Relaxed structures from a DFT study of CH3N(CH2)CH2 adsorbed on Mo(110)

They can include metastable forms and reference structures, such as a clean host or a free molecule. Learned potentials proposed many of the starting structures, and made any amorphous part.

A slab (C3H7Mo64N), relaxed in rev-vdW-DF2 with the first 32 atoms held:
75
Lattice="10.9074 0 0 -3.6358 10.2836 0 0 0 25" pbc="T T F"
Mo 0 0 6
Mo 2.727 0 6
Mo 5.454 0 6
Mo 8.181 0 6
Mo -0.909 2.571 6
Mo 1.818 2.571 6
Mo 4.545 2.571 6
Mo 7.272 2.571 6
Mo -1.818 5.142 6
Mo 0.909 5.142 6
Mo 3.636 5.142 6
Mo 6.363 5.142 6
Mo -2.727 7.713 6
Mo 0 7.713 6
Mo 2.727 7.713 6
Mo 5.454 7.713 6
Mo 0.909 1.285 8.226
Mo 3.636 1.285 8.226
Mo 6.363 1.285 8.226
Mo 9.089 1.285 8.226
Mo 0 3.856 8.226
Mo 2.727 3.856 8.226
Mo 5.454 3.856 8.226
Mo 8.181 3.856 8.226
Mo -0.909 6.427 8.226
Mo 1.818 6.427 8.226
Mo 4.545 6.427 8.226
Mo 7.272 6.427 8.226
Mo -1.818 8.998 8.226
Mo 0.909 8.998 8.226
Mo 3.636 8.998 8.226
Mo 6.363 8.998 8.226
Mo 5.45 0.003 10.462
Mo 8.186 0.001 10.451
Mo -0.909 2.573 10.455
Mo 1.828 2.569 10.469
Mo 4.551 2.571 10.452
Mo 7.275 2.57 10.47
Mo 0.907 5.141 10.458
Mo 3.632 5.142 10.466
Mo 6.36 5.139 10.468
Mo 9.089 5.14 10.465
Mo -0.006 7.704 10.469
Mo 2.722 7.713 10.455
Mo 5.456 7.712 10.46
Mo 8.179 7.699 10.451
Mo -3.63 10.28 10.469
Mo -0.905 10.276 10.475
Mo 0.856 1.273 12.609
Mo 6.379 1.277 12.6
Mo 9.091 1.265 12.605
Mo 0.007 3.85 12.6
Mo 2.714 3.887 12.589
Mo 5.451 3.878 12.595
Mo 8.178 3.857 12.603
Mo -0.902 6.439 12.605
Mo 1.816 6.445 12.615
Mo 4.553 6.423 12.607
Mo 7.294 6.431 12.603
Mo -1.817 8.994 12.638
Mo 0.989 8.97 12.633
Mo 3.675 8.98 12.598
Mo 6.334 8.993 12.596
Mo 3.659 1.299 12.68
C 1.999 0.311 14.418
C 4.465 0.198 14.516
N 3.267 0.975 14.771
H 0.721 9.4 14.816
H 1.174 0.881 14.903
H -1.682 9.56 14.861
H 5.324 0.621 15.058
H 2.429 2.608 15.784
C 3.257 1.896 15.912
H 4.202 2.455 15.923
H 3.135 1.338 16.856

A slab (C3H7Mo64N), relaxed in rev-vdW-DF2 with the first 32 atoms held:
75
Lattice="10.9074 0 0 -3.6358 10.2836 0 0 0 25" pbc="T T F"
Mo 0 0 6
Mo 2.727 0 6
Mo 5.454 0 6
Mo 8.181 0 6
Mo -0.909 2.571 6
Mo 1.818 2.571 6
Mo 4.545 2.571 6
Mo 7.272 2.571 6
Mo -1.818 5.142 6
Mo 0.909 5.142 6
Mo 3.636 5.142 6
Mo 6.363 5.142 6
Mo -2.727 7.713 6
Mo 0 7.713 6
Mo 2.727 7.713 6
Mo 5.454 7.713 6
Mo 0.909 1.285 8.226
Mo 3.636 1.285 8.226
Mo 6.363 1.285 8.226
Mo 9.089 1.285 8.226
Mo 0 3.856 8.226
Mo 2.727 3.856 8.226
Mo 5.454 3.856 8.226
Mo 8.181 3.856 8.226
Mo -0.909 6.427 8.226
Mo 1.818 6.427 8.226
Mo 4.545 6.427 8.226
Mo 7.272 6.427 8.226
Mo -1.818 8.998 8.226
Mo 0.909 8.998 8.226
Mo 3.636 8.998 8.226
Mo 6.363 8.998 8.226
Mo -0.903 2.586 10.439
Mo 4.542 2.572 10.446
Mo 10.898 0.009 10.464
Mo 1.823 2.569 10.453
Mo 7.286 2.569 10.476
Mo 0.91 5.142 10.477
Mo 3.635 5.143 10.462
Mo 6.367 5.141 10.459
Mo 9.083 5.147 10.467
Mo -0.001 7.711 10.468
Mo 2.73 7.706 10.469
Mo 5.454 7.709 10.47
Mo 8.178 7.711 10.452
Mo -0.909 10.281 10.451
Mo 1.82 10.282 10.469
Mo 4.542 10.28 10.468
Mo 0.926 1.273 12.585
Mo 3.631 1.277 12.597
Mo 6.297 1.272 12.608
Mo 5.447 3.845 12.586
Mo 0.039 3.859 12.58
Mo 2.736 3.852 12.603
Mo -0.928 6.425 12.601
Mo 1.831 6.44 12.614
Mo 4.541 6.449 12.609
Mo 7.282 6.39 12.614
Mo -1.815 8.989 12.609
Mo 0.887 8.986 12.593
Mo 3.681 9.007 12.648
Mo 6.416 8.951 12.582
Mo 9.143 1.287 12.712
Mo 8.135 3.824 12.651
C 7.439 0.539 14.457
C 8.773 2.615 14.627
N 8.742 1.16 14.792
H 3.813 9.783 14.865
H 6.607 1.075 14.984
H 7.835 3.094 14.992
H 9.646 3.016 15.155
H 5.93 9.783 15.772
C 9.483 0.586 15.92
H 10.494 1.014 15.939
H 8.961 0.8 16.868

A slab (C3H7Mo64N), relaxed in rev-vdW-DF2 with the first 32 atoms held:
75
Lattice="10.9074 0 0 -3.6358 10.2836 0 0 0 25" pbc="T T F"
Mo 0 0 6
Mo 2.727 0 6
Mo 5.454 0 6
Mo 8.181 0 6
Mo -0.909 2.571 6
Mo 1.818 2.571 6
Mo 4.545 2.571 6
Mo 7.272 2.571 6
Mo -1.818 5.142 6
Mo 0.909 5.142 6
Mo 3.636 5.142 6
Mo 6.363 5.142 6
Mo -2.727 7.713 6
Mo 0 7.713 6
Mo 2.727 7.713 6
Mo 5.454 7.713 6
Mo 0.909 1.285 8.226
Mo 3.636 1.285 8.226
Mo 6.363 1.285 8.226
Mo 9.089 1.285 8.226
Mo 0 3.856 8.226
Mo 2.727 3.856 8.226
Mo 5.454 3.856 8.226
Mo 8.181 3.856 8.226
Mo -0.909 6.427 8.226
Mo 1.818 6.427 8.226
Mo 4.545 6.427 8.226
Mo 7.272 6.427 8.226
Mo -1.818 8.998 8.226
Mo 0.909 8.998 8.226
Mo 3.636 8.998 8.226
Mo 6.363 8.998 8.226
Mo 1.821 2.57 10.445
Mo 7.266 2.556 10.439
Mo 2.727 -0.001 10.462
Mo 5.453 0 10.477
Mo 10.903 0.001 10.459
Mo 4.54 2.573 10.453
Mo 9.984 2.573 10.476
Mo -1.815 5.146 10.469
Mo 0.907 5.144 10.469
Mo 3.636 5.145 10.451
Mo 6.372 5.134 10.464
Mo -2.727 7.717 10.47
Mo -0.003 7.72 10.469
Mo 2.728 7.715 10.468
Mo 5.457 7.715 10.452
Mo 4.551 10.279 10.467
Mo 0.915 1.297 12.586
Mo 3.627 1.29 12.603
Mo 6.323 1.283 12.579
Mo 0.066 3.871 12.609
Mo 2.733 3.866 12.596
Mo 5.437 3.869 12.586
Mo -0.954 6.419 12.648
Mo 1.84 6.44 12.593
Mo 4.543 6.437 12.609
Mo 7.218 6.475 12.582
Mo -1.814 8.976 12.609
Mo 0.896 8.986 12.613
Mo 3.655 9.001 12.601
Mo 6.352 9.036 12.614
Mo 9.136 1.319 12.651
Mo 8.126 3.855 12.712
C -1.07 4.608 14.457
C 8.503 2.531 14.627
N 8.535 3.986 14.791
H -1.082 5.649 14.861
H 9.443 2.052 14.989
H -0.239 4.076 14.99
H 7.632 2.131 15.158
H 7.711 5.647 15.772
H 6.782 4.133 15.938
C 7.793 4.56 15.918
H 8.316 4.345 16.867
